Relaxed point defects in LaCaBa4Fe6O16 (Pmmm)

Each is one defect in a periodic cell, named by the atoms that it adds and removes. Nearby atoms may have rearranged, and its site needn't be the most stable one. Unless it was free, the lattice is the bulk crystal's, which may come from another functional.

One interstitial O atom (Ba8Ca2Fe12La2O33), relaxed in r2SCAN+U with the lattice free:
57
Lattice="0 7.8587 0 7.8984 -11.788 0 0 11.788 -11.8287" pbc="T T T"
O 4.026 7.859 -11.812
Fe 5.927 7.859 -11.819
O 7.842 7.859 -11.821
Ba 3.965 5.904 -9.856
Ba 3.965 9.815 -9.856
Ba 7.889 -1.953 -9.827
Ba 7.889 1.954 -9.827
O 5.92 3.93 -9.753
O 1.943 7.859 -9.765
O 2.032 11.788 -9.777
O 5.938 7.859 -9.712
Fe 5.873 3.93 -7.867
Fe 2.006 7.859 -7.893
Fe 2.051 11.788 -7.908
Fe 5.832 0 -7.811
O 3.905 7.859 -7.578
O 0.129 11.788 -7.595
O 7.815 -3.929 -7.481
O 5.9 2.117 -7.537
O 3.999 3.93 -7.463
O 5.9 5.743 -7.537
O 1.986 5.926 -7.425
O 1.986 9.793 -7.425
La 7.847 -1.875 -5.92
O 6.047 0 -5.92
Ca 3.982 1.901 -5.92
La 7.847 1.876 -5.92
Ca 3.982 5.959 -5.92
O 7.815 -3.929 -4.359
O 1.986 1.934 -4.416
O 3.999 3.93 -4.377
O 1.986 5.926 -4.416
O 5.9 -2.116 -4.303
O 3.905 0 -4.262
O 5.9 2.117 -4.303
O 0.129 11.788 -4.245
Fe 5.873 -3.929 -3.973
Fe 5.832 0 -4.029
Fe 2.051 3.93 -3.933
Fe 2.006 7.859 -3.947
O 5.92 -3.929 -2.087
O 1.943 0 -2.075
O 5.938 0 -2.128
O 2.032 3.93 -2.063
Ba 7.889 -5.905 -2.014
Ba 3.965 -1.955 -1.984
Ba 7.889 -1.953 -2.014
Ba 3.965 1.956 -1.984
Fe 5.927 -7.858 -0.021
O 7.842 -7.858 -0.019
O 5.934 -5.894 -0.006
O 1.977 -1.964 -0.006
O 5.934 -1.964 -0.006
Fe 1.97 0 -0.01
O 4.026 0 -0.028
O 1.977 1.965 -0.006
Fe 1.97 3.93 -0.001
